Relaxed structures from a DFT study of these cases:
- Sn on Ga's site with added H near the interface of amorphous HfO2 on amorphous InGaZnO4
- Sn on Ga's site near the interface of amorphous HfO2 on amorphous InGaZnO4

They can include metastable forms and reference structures, such as a clean host or a free molecule. Learned potentials proposed many of the starting structures, and made any amorphous part.

A periodic cell (Ga19HHf40In20O160SnZn20, charge +2), relaxed in r2SCAN:
261
Lattice="11 0 0 0 11 0 0 0 26.3517" pbc="T T T"
O 7.846 1.051 0.065
O 6.05 8.413 0.132
In 1.731 9.35 0.204
O 4.443 5.702 0.43
O 5.207 0.092 0.453
O 3.436 8.28 0.635
Ga 0.909 4.384 0.691
In 9.499 2.206 0.829
O 10.392 5.648 0.834
Zn 5.258 2.017 0.957
O 0.129 8.041 1.126
O 7.683 9.764 1.536
Zn 6.989 7.56 1.617
O 7.189 5.448 1.702
In 4.81 9.586 1.79
In 9.752 9.694 1.806
O 0.804 10.356 1.826
In 1.934 1.096 1.891
O 1.865 5.451 1.93
O 0.876 2.947 2.025
Zn 7.285 0.596 2.061
In 3.651 6.619 2.135
O 3.716 2.193 2.19
Ga 9.044 5.538 2.159
O 6.603 2.423 2.411
Ga 0.703 6.857 2.433
O 8.709 7.403 2.465
O 9.276 0.917 2.602
O 9.245 3.716 2.621
Zn 6.045 4.218 2.688
O 5.341 7.78 2.803
Zn 2.88 3.788 2.863
O 3.244 10.501 2.861
O 2.033 7.92 3.072
O 4.464 4.914 3.433
O 5.893 10.826 3.392
O 10.555 6.001 3.592
Ga 1.637 9.684 3.575
Zn 4.314 0.988 3.694
Zn 8.121 2.556 3.823
In 0.094 3.929 3.791
O 10.365 9.397 3.876
O 1.262 0.673 4.081
In 9.258 7.674 4.495
In 10.219 0.476 4.557
O 1.983 3.984 4.607
In 5.535 7.441 4.814
Ga 6.894 10.367 4.832
O 3.515 6.812 4.994
O 6.823 3.289 5.137
O 7.3 8.59 5.067
O 8.191 0.676 5.218
O 10.175 2.683 5.16
O 3.786 1.806 5.371
In 3.663 4.783 5.503
O 8.629 5.848 5.5
O 2.045 9.473 5.462
In 2.048 0.752 6.07
Zn 5.451 2.163 6.112
Ga 7.276 4.763 6.071
O 5.725 5.768 6.113
Ga 2.896 8.009 6.184
O 5.983 0.069 6.299
O 10.017 7.891 6.468
O 10.998 10.941 6.497
O 4.713 8.469 6.69
Zn 0.481 9.035 6.81
Ga 10.637 3.094 6.894
H 7.563 8.182 6.962
Ga 7.755 1.009 7.061
O 10.986 4.852 7.356
Sn 9.493 6.238 7.378
Ga 4.854 10.164 7.435
O 1.822 7.495 7.546
O 1.046 2.074 7.575
O 3.383 4.633 7.564
O 9.19 2.237 7.744
Zn 5.562 6.928 7.709
O 3.13 10.767 7.691
O 6.456 2.205 7.763
O 7.975 4.958 7.83
O 7.46 7.707 7.82
Zn 1.732 5.622 8.049
O 8.474 10.644 8.06
In 10.394 0.481 8.453
O 0.564 9.611 8.842
O 5.714 10.386 9.02
In 7.805 3.336 9.099
Zn 1.993 2.319 9.18
Ga 2.359 10.033 9.237
Ga 4.221 4.539 9.304
O 4.731 6.451 9.302
O 10.179 6.735 9.279
In 7.547 9.278 9.278
Zn 5.463 1.368 9.45
O 3.907 2.687 9.543
Ga 10.866 8.374 10.047
O 3.587 8.888 9.969
O 2.469 5.415 10.06
O 6.044 4.386 10.192
O 2.098 0.491 10.272
O 10.095 0.963 10.421
O 7.139 1.85 10.371
O 9.111 3.918 10.634
Ga 3.102 7.161 10.552
O 9.232 9.075 10.587
Ga 9.668 5.662 10.735
O 1.304 2.796 10.933
In 6.242 6.446 10.863
O 6.404 8.619 10.914
O 1.34 7.895 11.063
Ga 4.889 9.792 11.065
O 4.967 0.624 11.262
In 8.379 0.62 11.45
O 8.22 6.463 11.502
Zn 0.632 0.562 11.59
In 3.334 1.831 11.569
Ga 1.683 4.437 11.625
Zn 6.653 3.222 11.826
O 0.044 5.31 11.881
O 4.403 6.715 11.923
O 3.423 3.898 12.189
In 9.898 3.215 12.482
O 0.177 9.883 12.537
In 8.627 8.421 12.56
O 4.251 9.409 12.771
O 7.904 2.139 12.938
Ga 4.348 5.214 12.97
Ga 1.024 8.289 12.967
O 7.915 10.416 13.014
O 6.12 4.569 13.149
O 10.732 1.486 13.189
O 2.558 0.965 13.287
O 1.992 6.659 13.448
O 10.36 7.469 13.412
O 1.054 3.861 13.573
Zn 5.527 8.33 13.579
O 7.172 7.541 13.706
Zn 7.752 5.742 13.782
O 9.359 4.593 13.974
Zn 10.309 10.663 14.015
Zn 3.257 10.308 14.137
Hf 0.201 5.704 14.15
Hf 1.395 2.086 14.483
Hf 7.382 0.932 14.643
O 1.834 8.85 14.703
O 4.218 5.5 14.785
O 5.616 2.241 15.061
Hf 2.965 7.14 15.282
Hf 5.646 4.213 15.428
O 4.699 8.212 15.35
O 8.944 10.848 15.372
O 0.638 0.296 15.51
O 8.382 2.326 15.744
O 7.325 5.176 15.697
O 6.049 10.804 15.726
O 2.844 2.608 15.827
O 1.615 5.653 15.819
O 0.038 2.767 15.923
O 10.161 5.987 15.922
O 3.301 10.731 16.038
Hf 9.175 4.229 16.222
Hf 4.496 1.242 16.525
Hf 9.958 1.135 16.581
Hf 1.294 9.728 16.724
Hf 5.842 9.026 16.815
O 7.517 8.028 16.91
O 2.384 7.853 17.129
O 10.791 8.246 17.116
O 5.357 4.265 17.347
Hf 0.573 6.397 17.449
Hf 1.753 3.342 17.486
O 10.873 4.32 17.651
O 10.473 10.59 17.82
O 5.088 7.396 17.922
O 5.838 1.456 18.022
O 8.299 4.595 17.979
Hf 9.034 8.742 18.134
O 3.455 2.26 18.247
Hf 6.749 6.093 18.155
O 9.323 1.973 18.307
O 2.239 10.26 18.348
O 2.103 5.135 18.541
O 5.082 9.921 18.528
O 7.942 10.388 18.539
O 1.013 1.978 18.669
Hf 3.535 8.489 19.015
Hf 5.204 3.197 19.149
O 8.117 7.173 19.194
Hf 9.829 3.774 19.32
O 10.586 6.114 19.319
Hf 9.669 0.413 19.647
Hf 6.307 0.25 19.738
Hf 2.549 0.835 19.681
O 5.847 5.274 19.702
O 1.662 7.762 19.679
O 9.979 8.922 19.969
O 6.836 2.486 20.15
O 4.55 1.273 20.361
Hf 1.391 5.757 20.37
O 0.508 0.164 20.613
O 8.648 4.78 20.563
O 2.987 9.916 20.607
O 0.43 4.027 20.726
O 4.265 7.591 20.653
O 9.682 2.198 20.772
O 4.146 3.829 20.774
O 8.104 0.162 20.909
Hf 9.267 6.703 20.914
Hf 0.796 9.114 21.034
O 2.267 1.992 21.376
O 5.978 9.928 21.436
Hf 4.686 5.712 21.573
Hf 7.524 3.529 21.718
O 0.175 7.024 21.745
O 7.898 7.84 21.846
Hf 0.381 2.234 21.868
O 2.56 5.923 21.98
Hf 4.182 9.221 22.239
Hf 4.118 2.335 22.301
O 6.529 5.204 22.273
Hf 7.884 9.788 22.389
O 2.086 8.684 22.598
O 10.061 9.554 22.564
O 4.018 0.225 22.82
O 6.154 2.411 22.863
O 8.983 5.686 22.882
O 5.091 7.386 23.079
O 4.169 4.292 23.194
O 8.689 2.933 23.267
Hf 1.556 6.953 23.437
O 0.623 0.821 23.451
O 0.397 3.399 23.519
Hf 7.26 6.731 23.537
O 8.508 0.14 24
O 7.236 8.765 24.116
O 3.27 2.131 24.279
Hf 9.712 4.427 24.336
Hf 10.392 10.437 24.349
O 6.121 0.305 24.546
O 3.973 9.27 24.495
Hf 7.291 2.003 24.568
O 0.113 6.03 24.586
O 2.975 6.338 24.71
Hf 4.127 0.249 24.835
O 5.908 5.837 24.858
O 0.621 8.65 24.874
Hf 1.215 2.074 24.998
Hf 4.032 4.349 25.156
O 8.479 6.369 25.282
Hf 4.603 7.427 25.278
O 5.6 3.057 25.705
O 8.277 3.594 25.654
Hf 10.162 7.305 25.822
Hf 7.266 10.026 25.778
O 10.784 0.83 25.918
O 10.779 3.368 25.936
O 9.296 9.278 25.872
O 2.29 3.7 25.996
O 2.396 0.412 26.101
Zn 6.923 4.899 26.207

A periodic cell (Ga19HHf40In20O160SnZn20, charge +2), relaxed in r2SCAN:
261
Lattice="11 0 0 0 11 0 0 0 26.3517" pbc="T T T"
O 7.861 1.052 0.05
O 6.044 8.426 0.098
In 1.734 9.341 0.207
O 4.399 5.722 0.448
O 5.187 0.101 0.459
Ga 0.904 4.37 0.704
O 3.438 8.287 0.677
In 9.515 2.197 0.839
O 10.413 5.633 0.879
Zn 5.229 2.029 0.954
O 0.206 8.01 1.114
Zn 6.975 7.508 1.54
O 7.643 9.791 1.531
O 7.194 5.447 1.645
In 4.848 9.585 1.814
In 9.722 9.639 1.798
O 0.776 10.335 1.84
In 1.913 1.082 1.883
Zn 7.264 0.611 2.045
O 0.814 2.898 1.998
O 1.855 5.408 1.989
O 3.685 2.193 2.194
Ga 9.011 5.526 2.182
In 3.637 6.635 2.192
O 6.602 2.44 2.348
O 8.774 7.461 2.26
Ga 0.659 6.812 2.457
O 9.246 0.929 2.63
O 9.235 3.696 2.608
Zn 6.1 4.236 2.699
O 5.381 7.764 2.782
O 3.232 10.491 2.84
Zn 2.924 3.803 2.885
O 1.986 7.865 3.146
O 5.873 10.864 3.402
O 4.516 4.903 3.464
O 10.46 5.976 3.628
Ga 1.645 9.666 3.552
Zn 4.277 0.989 3.697
Zn 8.117 2.498 3.775
In 0.096 3.886 3.766
O 10.291 9.363 3.881
O 1.231 0.659 4.083
In 9.109 7.663 4.385
In 10.193 0.436 4.561
O 1.979 4.018 4.599
O 7.701 6.008 4.603
In 5.79 7.151 4.724
Ga 6.845 10.376 4.85
O 3.679 6.816 4.951
O 6.819 3.178 5.096
O 7.284 8.636 5.119
O 8.186 0.648 5.241
O 10.186 2.698 5.189
O 3.752 1.804 5.378
O 2.077 9.477 5.43
In 3.647 4.787 5.541
Ga 7.217 4.758 5.858
In 2.033 0.71 6.061
Zn 5.434 2.143 6.104
Ga 2.989 8.023 6.091
O 5.959 0.09 6.326
O 5.626 5.585 6.317
O 9.97 7.693 6.339
O 10.985 10.839 6.494
Zn 0.465 8.934 6.727
O 4.73 8.46 6.755
Ga 10.633 3.095 6.922
H 7.603 8.094 7.018
Ga 7.749 1 7.063
O 0.023 4.845 7.438
O 1.791 7.475 7.374
O 8.208 4.88 7.451
Ga 4.849 10.154 7.456
O 1.018 2.018 7.587
O 3.306 4.577 7.597
Sn 9.606 6.272 7.585
Zn 5.51 6.935 7.719
O 3.128 10.776 7.692
O 6.464 2.223 7.754
O 9.196 2.209 7.76
O 7.523 7.618 7.88
Zn 1.764 5.667 8.075
O 8.464 10.624 8.068
In 10.401 0.452 8.437
O 0.566 9.58 8.854
In 7.809 3.399 9.002
O 5.716 10.4 9.041
Zn 2.024 2.323 9.157
Ga 2.358 10.04 9.225
Ga 4.224 4.55 9.277
O 4.681 6.465 9.332
In 7.532 9.27 9.287
Zn 5.494 1.391 9.448
O 10.222 6.805 9.404
O 3.934 2.701 9.557
O 3.58 8.898 9.972
O 6.125 4.448 10.055
O 2.446 5.441 10.081
Ga 10.883 8.499 10.197
O 2.122 0.494 10.272
O 7.169 1.919 10.343
O 10.099 0.95 10.411
O 9.112 3.975 10.561
Ga 3.114 7.172 10.582
O 9.195 9.112 10.635
Ga 9.669 5.699 10.824
O 1.317 2.796 10.917
In 6.232 6.455 10.875
O 6.387 8.609 10.911
O 1.364 7.907 11.119
Ga 4.888 9.811 11.058
O 5.009 0.642 11.27
In 8.361 0.626 11.415
Zn 0.649 0.603 11.573
In 3.36 1.829 11.568
Ga 1.703 4.428 11.622
O 8.205 6.485 11.554
Zn 6.695 3.251 11.779
O 0.05 5.275 11.915
O 4.41 6.73 11.953
O 3.459 3.905 12.152
In 9.892 3.213 12.447
O 0.177 9.881 12.498
In 8.618 8.453 12.62
O 4.252 9.423 12.766
O 7.939 2.153 12.91
Ga 4.354 5.213 12.977
Ga 1.042 8.299 13.006
O 7.859 10.442 12.991
O 6.139 4.588 13.08
O 10.768 1.511 13.171
O 2.58 0.974 13.289
O 10.371 7.466 13.405
O 2.005 6.658 13.474
O 1.125 3.874 13.581
Zn 5.521 8.336 13.576
Zn 7.764 5.749 13.766
O 7.172 7.559 13.755
O 9.381 4.587 13.958
Zn 10.354 10.695 13.993
Zn 3.277 10.317 14.148
Hf 0.225 5.689 14.16
Hf 1.422 2.099 14.486
Hf 7.385 0.93 14.62
O 1.843 8.858 14.711
O 4.241 5.497 14.787
O 5.623 2.24 15.046
Hf 2.977 7.134 15.299
O 8.963 10.854 15.325
Hf 5.659 4.207 15.435
O 4.697 8.222 15.352
O 0.651 0.298 15.498
O 8.387 2.322 15.726
O 7.342 5.157 15.658
O 6.066 10.806 15.724
O 2.864 2.617 15.834
O 1.632 5.641 15.838
O 0.046 2.771 15.911
O 10.174 5.98 15.916
O 3.313 10.738 16.044
Hf 9.181 4.225 16.213
Hf 4.508 1.246 16.527
Hf 9.962 1.137 16.562
Hf 1.291 9.73 16.732
Hf 5.847 9.028 16.819
O 7.515 8.016 16.916
O 2.382 7.856 17.134
O 10.791 8.242 17.116
O 5.375 4.264 17.347
Hf 1.762 3.348 17.492
Hf 0.575 6.395 17.458
O 10.877 4.317 17.652
O 10.477 10.591 17.799
O 5.085 7.395 17.921
O 5.843 1.458 18.026
O 8.297 4.604 17.962
Hf 9.033 8.736 18.136
Hf 6.747 6.098 18.174
O 9.326 1.972 18.288
O 3.462 2.266 18.252
O 2.239 10.261 18.35
O 5.085 9.919 18.53
O 7.941 10.384 18.522
O 2.104 5.137 18.553
O 1.02 1.976 18.663
Hf 3.534 8.49 19.025
Hf 5.205 3.197 19.16
O 8.113 7.178 19.206
Hf 9.825 3.767 19.315
O 10.58 6.119 19.319
Hf 9.675 0.407 19.634
Hf 6.308 0.248 19.742
Hf 2.554 0.836 19.684
O 5.843 5.273 19.712
O 1.658 7.763 19.683
O 9.978 8.948 19.961
O 6.839 2.489 20.153
O 4.554 1.274 20.364
Hf 1.383 5.76 20.381
O 0.514 0.165 20.607
O 8.636 4.774 20.55
O 2.993 9.918 20.608
O 0.42 4.028 20.724
O 4.261 7.589 20.66
O 9.692 2.187 20.752
O 4.149 3.829 20.786
O 8.108 0.156 20.896
Hf 9.259 6.688 20.924
Hf 0.791 9.119 21.037
O 2.266 1.993 21.377
O 5.979 9.927 21.439
Hf 4.672 5.715 21.592
Hf 7.511 3.542 21.724
O 0.164 7.024 21.747
O 7.895 7.832 21.849
Hf 0.378 2.228 21.865
O 2.549 5.928 21.99
Hf 4.115 2.334 22.316
O 6.516 5.211 22.287
Hf 4.177 9.224 22.25
Hf 7.892 9.781 22.381
O 2.079 8.687 22.598
O 10.069 9.555 22.559
O 4.02 0.223 22.829
O 6.15 2.413 22.865
O 8.968 5.675 22.873
O 5.086 7.397 23.094
O 8.697 2.919 23.241
O 4.156 4.292 23.207
O 0.617 0.818 23.449
Hf 1.536 6.964 23.45
O 0.402 3.399 23.511
Hf 7.25 6.736 23.555
O 8.512 0.135 23.994
O 7.265 8.768 24.113
O 3.261 2.124 24.287
Hf 9.71 4.42 24.325
Hf 10.396 10.43 24.353
O 3.94 9.27 24.513
O 6.116 0.303 24.551
Hf 7.306 1.989 24.557
O 0.095 6.03 24.597
O 2.953 6.34 24.712
Hf 4.12 0.246 24.852
O 5.886 5.845 24.875
O 0.609 8.641 24.875
Hf 1.208 2.075 24.996
Hf 4.021 4.359 25.172
O 8.477 6.354 25.282
Hf 4.575 7.427 25.307
O 8.278 3.58 25.622
O 5.591 3.072 25.706
Hf 7.267 10.033 25.776
O 10.783 0.827 25.914
O 10.773 3.372 25.923
Hf 10.155 7.289 25.857
O 9.302 9.274 25.896
O 2.286 3.693 26.012
O 2.382 0.407 26.107
Zn 6.913 4.854 26.179

A periodic cell (Ga19HHf40In20O160SnZn20, charge +2), relaxed in r2SCAN:
261
Lattice="11 0 0 0 11 0 0 0 26.3517" pbc="T T T"
O 7.863 1.036 0.035
O 6.033 8.424 0.098
In 1.729 9.339 0.217
O 4.389 5.72 0.446
O 5.185 0.099 0.453
Ga 0.906 4.369 0.716
O 3.429 8.281 0.683
In 9.496 2.195 0.822
Zn 5.217 2.028 0.948
O 10.419 5.628 0.876
O 0.193 8.018 1.126
Zn 6.93 7.446 1.512
O 7.643 9.791 1.533
O 7.159 5.403 1.644
In 4.852 9.577 1.804
In 9.72 9.656 1.79
In 1.907 1.088 1.87
O 0.773 10.336 1.865
Zn 7.254 0.61 2.021
O 0.843 2.919 2.031
O 1.84 5.427 2.001
Ga 8.987 5.501 2.12
O 3.684 2.197 2.195
In 3.634 6.622 2.199
O 8.748 7.423 2.18
O 6.638 2.447 2.286
Ga 0.654 6.83 2.473
O 9.25 0.937 2.632
O 9.246 3.701 2.603
Zn 6.071 4.198 2.742
O 5.372 7.755 2.784
O 3.237 10.503 2.823
Zn 2.887 3.79 2.901
O 1.982 7.88 3.16
O 5.859 10.887 3.377
O 4.482 4.884 3.47
Ga 1.687 9.681 3.563
Zn 4.262 0.996 3.696
O 10.443 6.016 3.653
Zn 8.127 2.478 3.755
In 0.069 3.906 3.788
O 10.225 9.34 3.899
O 1.225 0.654 4.1
In 9.05 7.634 4.294
In 10.192 0.43 4.565
O 1.945 4.026 4.618
O 7.67 6.008 4.606
In 5.776 7.168 4.745
Ga 6.848 10.377 4.801
O 3.675 6.814 4.934
O 6.758 3.16 5.008
O 7.292 8.643 5.027
O 8.188 0.635 5.237
O 10.137 2.723 5.206
O 3.738 1.822 5.375
O 2.136 9.503 5.434
In 3.612 4.793 5.559
Ga 7.171 4.715 5.809
In 2.03 0.75 6.08
Zn 5.438 2.105 6.085
Ga 3.01 8.016 6.086
O 5.95 0.054 6.286
O 5.601 5.554 6.317
O 0.005 10.825 6.506
O 9.715 7.864 6.552
O 4.762 8.412 6.766
H 9.06 8.569 6.75
Zn 0.56 8.978 6.806
Ga 10.529 3.166 6.95
Ga 7.736 0.912 7.071
O 1.732 7.47 7.295
O 8.17 4.735 7.374
Ga 4.865 10.119 7.448
O 10.836 4.962 7.463
O 0.953 2.08 7.581
O 3.185 4.603 7.599
O 6.454 2.153 7.738
Zn 5.632 6.903 7.728
O 3.146 10.771 7.696
O 9.159 2.148 7.777
Sn 9.303 6.301 7.826
O 8.517 10.466 7.962
Zn 1.625 5.684 8.086
In 10.401 0.458 8.443
O 7.528 7.241 8.444
O 0.58 9.591 8.892
In 7.76 3.367 9.001
O 5.778 10.38 8.999
Zn 1.985 2.374 9.145
Ga 4.152 4.572 9.262
O 4.627 6.465 9.283
In 7.546 9.202 9.289
Ga 2.38 10.066 9.25
Zn 5.465 1.37 9.426
O 3.909 2.712 9.521
O 10.285 6.826 9.491
O 6.101 4.446 10.037
O 3.603 8.912 9.969
O 2.409 5.457 10.091
O 2.094 0.533 10.253
O 7.137 1.9 10.35
Ga 10.898 8.548 10.282
O 10.067 0.958 10.41
O 9.086 4.015 10.534
Ga 3.139 7.172 10.577
In 6.287 6.493 10.707
O 9.19 9.143 10.68
O 1.306 2.818 10.924
Ga 9.662 5.729 10.89
O 6.399 8.642 10.966
O 1.407 7.931 11.141
Ga 4.89 9.797 11.093
O 4.967 0.627 11.224
In 8.333 0.6 11.417
In 3.347 1.849 11.549
Zn 0.636 0.634 11.565
O 8.181 6.473 11.632
Ga 1.714 4.441 11.651
Zn 6.691 3.257 11.773
O 4.48 6.729 11.909
O 0.038 5.245 11.95
O 3.49 3.922 12.117
In 9.871 3.211 12.431
O 0.198 9.891 12.478
In 8.592 8.457 12.661
O 4.243 9.407 12.785
O 7.95 2.149 12.898
Ga 4.411 5.221 12.94
Ga 1.062 8.306 13.018
O 7.828 10.449 13.012
O 6.157 4.54 13.121
O 10.789 1.532 13.17
O 2.604 0.986 13.286
O 10.385 7.472 13.391
O 2.014 6.659 13.475
O 1.184 3.892 13.595
Zn 5.52 8.291 13.559
Zn 7.756 5.75 13.752
O 7.187 7.576 13.848
O 9.393 4.579 13.967
Zn 10.385 10.707 13.985
Hf 0.232 5.687 14.165
Zn 3.288 10.324 14.158
Hf 1.447 2.112 14.484
Hf 7.396 0.927 14.627
O 1.847 8.858 14.719
O 4.252 5.502 14.757
O 5.636 2.233 15.054
Hf 2.985 7.123 15.296
O 8.989 10.858 15.315
Hf 5.659 4.205 15.426
O 4.695 8.219 15.35
O 0.67 0.297 15.495
O 8.408 2.321 15.725
O 7.344 5.152 15.661
O 6.084 10.806 15.738
O 2.885 2.619 15.84
O 1.641 5.635 15.846
O 0.073 2.773 15.913
O 10.18 5.984 15.919
O 3.327 10.736 16.05
Hf 9.181 4.229 16.21
Hf 4.52 1.246 16.534
Hf 9.982 1.14 16.559
Hf 1.295 9.726 16.733
Hf 5.848 9.021 16.811
O 7.515 8.007 16.927
O 2.385 7.852 17.136
O 10.794 8.241 17.121
O 5.377 4.266 17.346
Hf 1.768 3.349 17.49
Hf 0.581 6.395 17.461
O 10.88 4.316 17.654
O 10.484 10.592 17.798
O 5.084 7.392 17.922
O 5.853 1.459 18.033
O 8.3 4.601 17.965
Hf 9.035 8.732 18.139
Hf 6.748 6.095 18.169
O 9.332 1.97 18.286
O 3.468 2.264 18.256
O 2.244 10.258 18.352
O 5.09 9.917 18.527
O 7.948 10.382 18.526
O 2.108 5.135 18.558
O 1.026 1.975 18.661
Hf 3.538 8.488 19.021
Hf 5.21 3.2 19.159
O 8.115 7.173 19.21
Hf 9.826 3.765 19.312
O 10.583 6.117 19.321
Hf 9.675 0.405 19.631
Hf 6.31 0.246 19.741
Hf 2.555 0.836 19.683
O 5.845 5.275 19.713
O 1.66 7.761 19.684
O 9.98 8.944 19.964
O 6.841 2.492 20.157
O 4.556 1.271 20.368
Hf 1.384 5.757 20.382
O 0.515 0.163 20.608
O 8.64 4.772 20.552
O 2.992 9.916 20.61
O 0.42 4.026 20.728
O 4.263 7.59 20.662
O 9.694 2.184 20.751
O 4.15 3.828 20.785
O 8.109 0.152 20.896
Hf 9.259 6.685 20.924
Hf 0.794 9.118 21.035
O 2.265 1.991 21.379
O 5.979 9.923 21.442
Hf 4.672 5.714 21.589
Hf 7.512 3.545 21.724
O 0.164 7.02 21.75
Hf 0.376 2.229 21.865
O 7.894 7.825 21.853
O 2.549 5.929 21.992
Hf 4.175 9.22 22.249
Hf 4.114 2.332 22.312
O 6.513 5.21 22.291
Hf 7.889 9.774 22.378
O 2.076 8.687 22.602
O 10.07 9.548 22.561
O 4.017 0.221 22.83
O 6.151 2.41 22.865
O 8.965 5.666 22.876
O 5.081 7.395 23.099
O 8.699 2.918 23.241
O 4.152 4.288 23.204
Hf 1.528 6.963 23.448
O 0.613 0.817 23.453
O 0.399 3.398 23.518
Hf 7.25 6.729 23.561
O 8.512 0.134 23.985
O 7.268 8.762 24.115
O 3.258 2.124 24.291
Hf 9.707 4.422 24.331
Hf 10.396 10.425 24.349
O 6.114 0.293 24.543
Hf 7.312 1.973 24.542
O 3.934 9.267 24.517
O 0.09 6.033 24.602
O 2.946 6.331 24.71
Hf 4.117 0.242 24.849
O 5.884 5.843 24.88
O 0.606 8.64 24.884
Hf 1.204 2.074 24.997
Hf 4.006 4.356 25.166
O 8.478 6.346 25.286
Hf 4.565 7.42 25.303
O 8.277 3.567 25.626
O 5.584 3.074 25.701
Hf 7.263 10.024 25.774
O 10.783 0.823 25.923
O 10.774 3.367 25.936
Hf 10.146 7.29 25.864
O 9.299 9.277 25.895
O 2.282 3.687 26.021
O 2.378 0.403 26.112
Zn 6.862 4.794 26.184
